Relaxed crystal structures

LiNi8Ga3O16 (P-4m2), relaxed in r2SCAN:
{"group": "P-4m2", "cell": {"a": 5.639, "c": 8.559}, "sites": [["Li", "1a", 0, 0, 0], ["Ga", "1c", 0.5, 0.5, 0.5], ["Ga", "2g", 0, 0.5, 0.2476], ["Ni", "4k", 0.2465, 0.5, 0.8723], ["Ni", "4j", 0.2504, 0, 0.3735], ["O", "4j", 0.2813, 0, 0.1376], ["O", "4k", 0.2697, 0.5, 0.1179], ["O", "4j", 0.2371, 0, 0.6206], ["O", "4k", 0.2375, 0.5, 0.6297]]}

LiNi4Co4Ga3O16 (P-4m2), relaxed in r2SCAN:
{"group": "P-4m2", "cell": {"a": 5.754, "c": 8.018}, "sites": [["Li", "1a", 0, 0, 0], ["Ga", "1c", 0.5, 0.5, 0.5], ["Ga", "2g", 0, 0.5, 0.2465], ["Co", "4k", 0.2456, 0.5, 0.8752], ["Ni", "4j", 0.2512, 0, 0.3706], ["O", "4j", 0.286, 0, 0.1314], ["O", "4k", 0.2722, 0.5, 0.1134], ["O", "4j", 0.2386, 0, 0.6191], ["O", "4k", 0.2415, 0.5, 0.6375]]}

Ni4Co4Ga3O16 (P-4m2), relaxed in r2SCAN:
{"group": "P-4m2", "cell": {"a": 5.755, "c": 7.965}, "sites": [["Ga", "1c", 0.5, 0.5, 0.5], ["Ga", "2g", 0, 0.5, 0.2443], ["Co", "4k", 0.2428, 0.5, 0.8737], ["Ni", "4j", 0.2516, 0, 0.3714], ["O", "4j", 0.2892, 0, 0.1378], ["O", "4k", 0.2721, 0.5, 0.1138], ["O", "4j", 0.2375, 0, 0.6182], ["O", "4k", 0.2395, 0.5, 0.6343]]}

CuNi4Co4Ga3O16 (P-4m2), relaxed in r2SCAN:
{"group": "P-4m2", "cell": {"a": 5.762, "c": 8.061}, "sites": [["Cu", "1a", 0, 0, 0], ["Ga", "1c", 0.5, 0.5, 0.5], ["Ga", "2g", 0, 0.5, 0.2451], ["Co", "4k", 0.2472, 0.5, 0.8777], ["Ni", "4j", 0.2501, 0, 0.3726], ["O", "4j", 0.2876, 0, 0.1233], ["O", "4k", 0.2739, 0.5, 0.1134], ["O", "4j", 0.2374, 0, 0.6254], ["O", "4k", 0.2404, 0.5, 0.6397]]}

LiNi4Ga3Rh4O16 (P-4m2), relaxed in r2SCAN:
{"group": "P-4m2", "cell": {"a": 5.93, "c": 8.273}, "sites": [["Li", "1a", 0, 0, 0], ["Ga", "1c", 0.5, 0.5, 0.5], ["Ga", "2g", 0, 0.5, 0.2596], ["Rh", "4k", 0.2456, 0.5, 0.87], ["Ni", "4j", 0.2469, 0, 0.3778], ["O", "4j", 0.2755, 0, 0.1395], ["O", "4k", 0.2575, 0.5, 0.1203], ["O", "4j", 0.2368, 0, 0.6208], ["O", "4k", 0.2386, 0.5, 0.6256]]}

LiNi6Ga5O16 (C2), relaxed in r2SCAN:
{"group": "C2", "cell": {"a": 8.249, "b": 8.098, "c": 8.246, "beta": 89.53}, "sites": [["Li", "2a", 0, -0.0017, 0], ["Ga", "2b", 0, 0.5085, 0.5], ["Ga", "4c", 0.7492, 0.2476, 0.2515], ["Ga", "4c", 0.8721, 0.375, 0.8706], ["Ni", "4c", 0.1268, 0.6301, 0.8712], ["Ni", "4c", 0.1238, 0.1249, 0.3735], ["Ni", "4c", 0.8723, 0.873, 0.3772], ["O", "4c", 0.1477, 0.1371, 0.1322], ["O", "4c", 0.8657, 0.8619, 0.1492], ["O", "4c", 0.8804, 0.3859, 0.1156], ["O", "4c", 0.1104, 0.6199, 0.1213], ["O", "4c", 0.1202, 0.1095, 0.6247], ["O", "4c", 0.8757, 0.8774, 0.6091], ["O", "4c", 0.8786, 0.3742, 0.6337], ["O", "4c", 0.1329, 0.6404, 0.6247]]}

LiNi4Co4Ga3O16 (C2), relaxed in r2SCAN:
{"group": "C2", "cell": {"a": 8.207, "b": 8.064, "c": 8.019, "beta": 89.68}, "sites": [["Li", "2a", 0, 0.0054, 0], ["Ga", "2b", 0, 0.5075, 0.5], ["Ga", "4c", 0.7525, 0.2461, 0.2451], ["Co", "4c", 0.8739, 0.3748, 0.8749], ["Co", "4c", 0.1277, 0.6299, 0.8757], ["Ni", "4c", 0.122, 0.1233, 0.3705], ["Ni", "4c", 0.8721, 0.872, 0.3716], ["O", "4c", 0.1452, 0.1437, 0.1262], ["O", "4c", 0.8543, 0.8624, 0.1366], ["O", "4c", 0.8863, 0.3873, 0.1137], ["O", "4c", 0.1117, 0.6178, 0.1127], ["O", "4c", 0.1214, 0.1065, 0.6254], ["O", "4c", 0.8765, 0.8737, 0.6144], ["O", "4c", 0.8776, 0.3732, 0.6384], ["O", "4c", 0.1315, 0.6374, 0.6369]]}

LiCuNi8Co8Ga6O32 (P-4m2), relaxed in r2SCAN:
{"group": "P-4m2", "cell": {"a": 5.758, "c": 16.079}, "sites": [["Li", "1a", 0, 0, 0], ["Cu", "1d", 0, 0, 0.5], ["Ga", "2f", 0.5, 0.5, 0.2507], ["Ga", "2g", 0, 0.5, 0.1215], ["Ga", "2g", 0, 0.5, 0.6241], ["Co", "4k", 0.2456, 0.5, 0.9377], ["Co", "4k", 0.2471, 0.5, 0.4387], ["Ni", "4j", 0.2502, 0, 0.1852], ["Ni", "4j", 0.2504, 0, 0.6868], ["O", "4j", 0.2875, 0, 0.0651], ["O", "4j", 0.287, 0, 0.5621], ["O", "4k", 0.2734, 0.5, 0.0561], ["O", "4k", 0.273, 0.5, 0.5571], ["O", "4j", 0.2372, 0, 0.8133], ["O", "4j", 0.2384, 0, 0.31], ["O", "4k", 0.2408, 0.5, 0.8185], ["O", "4k", 0.2403, 0.5, 0.32]]}

LiNi8Ga3O16 (C2), relaxed in r2SCAN:
{"group": "C2", "cell": {"a": 8.277, "b": 8.048, "c": 8.164, "beta": 89.47}, "sites": [["Li", "2a", 0, 0.0052, 0], ["Ga", "2b", 0, 0.5049, 0.5], ["Ga", "4c", 0.7488, 0.2448, 0.2488], ["Ni", "4c", 0.8712, 0.376, 0.8735], ["Ni", "4c", 0.126, 0.6288, 0.8714], ["Ni", "4c", 0.1244, 0.1236, 0.3743], ["Ni", "4c", 0.8732, 0.8719, 0.376], ["O", "4c", 0.1501, 0.1463, 0.1326], ["O", "4c", 0.8725, 0.8624, 0.1497], ["O", "4c", 0.8731, 0.3842, 0.1115], ["O", "4c", 0.108, 0.6129, 0.1219], ["O", "4c", 0.1181, 0.1101, 0.6251], ["O", "4c", 0.8764, 0.8755, 0.6103], ["O", "4c", 0.8752, 0.3731, 0.6369], ["O", "4c", 0.1338, 0.6368, 0.6245]]}

LiNi8Ga3O16 (Pm), relaxed in r2SCAN:
{"group": "Pm", "cell": {"a": 5.739, "b": 5.752, "c": 8.119, "beta": 89.69}, "sites": [["Ni", "1a", 0, 0, 0], ["Ga", "1b", 0.507, 0.5, 0.4927], ["Ga", "1b", -0.0237, 0.5, 0.2609], ["Ga", "1a", 0.4751, 0, 0.7586], ["Ni", "1b", 0.24, 0.5, 0.8756], ["Ni", "1b", 0.7418, 0.5, 0.8776], ["Ni", "2c", 0.4872, 0.2471, 0.1295], ["Li", "1a", 0.2396, 0, 0.3786], ["Ni", "1a", 0.7388, 0, 0.3781], ["Ni", "2c", -0.0067, 0.248, 0.6256], ["O", "1a", 0.2717, 0, 0.1247], ["O", "1a", 0.738, 0, 0.1271], ["O", "2c", 0.0002, 0.2673, 0.8602], ["O", "1b", 0.2397, 0.5, 0.1292], ["O", "1b", 0.7124, 0.5, 0.1244], ["O", "2c", 0.4818, 0.2666, 0.8918], ["O", "1a", 0.2113, 0, 0.6268], ["O", "1a", 0.7383, 0, 0.6275], ["O", "2c", 0.9742, 0.2319, 0.3912], ["O", "1b", 0.2443, 0.5, 0.6244], ["O", "1b", 0.7705, 0.5, 0.6306], ["O", "2c", 0.5046, 0.231, 0.3642]]}

LiNi8Ga3O16 (C2), relaxed in r2SCAN+U:
{"group": "C2", "cell": {"a": 8.316, "b": 8.054, "c": 8.188, "beta": 89.44}, "sites": [["Li", "2a", 0, 0.0049, 0], ["Ga", "2b", 0, 0.5059, 0.5], ["Ga", "4c", 0.7485, 0.2447, 0.249], ["Ni", "4c", 0.8717, 0.3767, 0.8733], ["Ni", "4c", 0.1259, 0.6287, 0.8713], ["Ni", "4c", 0.1243, 0.1239, 0.3752], ["Ni", "4c", 0.8729, 0.8716, 0.3762], ["O", "4c", 0.1501, 0.1463, 0.13], ["O", "4c", 0.8727, 0.8624, 0.149], ["O", "4c", 0.8725, 0.3843, 0.1118], ["O", "4c", 0.108, 0.6138, 0.1226], ["O", "4c", 0.1187, 0.1097, 0.6271], ["O", "4c", 0.8758, 0.8745, 0.6104], ["O", "4c", 0.8762, 0.3742, 0.637], ["O", "4c", 0.1334, 0.6367, 0.6244]]}

LiNi8Ga3O16 (Pm), relaxed in r2SCAN+U:
{"group": "Pm", "cell": {"a": 5.764, "b": 5.768, "c": 8.159, "beta": 89.7}, "sites": [["Ni", "1a", 0, 0, 0], ["Ga", "1b", 0.5066, 0.5, 0.4936], ["Ga", "1b", -0.0237, 0.5, 0.2606], ["Ga", "1a", 0.4762, 0, 0.7575], ["Ni", "1b", 0.241, 0.5, 0.8748], ["Ni", "1b", 0.7413, 0.5, 0.877], ["Ni", "2c", 0.4869, 0.2482, 0.1298], ["Li", "1a", 0.2411, 0, 0.3791], ["Ni", "1a", 0.7386, 0, 0.3786], ["Ni", "2c", -0.0062, 0.248, 0.6247], ["O", "1a", 0.27, 0, 0.1261], ["O", "1a", 0.736, 0, 0.1266], ["O", "2c", 0.0019, 0.2664, 0.8588], ["O", "1b", 0.2376, 0.5, 0.129], ["O", "1b", 0.714, 0.5, 0.1246], ["O", "2c", 0.4806, 0.2654, 0.8901], ["O", "1a", 0.2137, 0, 0.6259], ["O", "1a", 0.7396, 0, 0.6288], ["O", "2c", 0.9748, 0.2325, 0.3905], ["O", "1b", 0.2443, 0.5, 0.6233], ["O", "1b", 0.7698, 0.5, 0.6294], ["O", "2c", 0.5045, 0.2318, 0.3662]]}
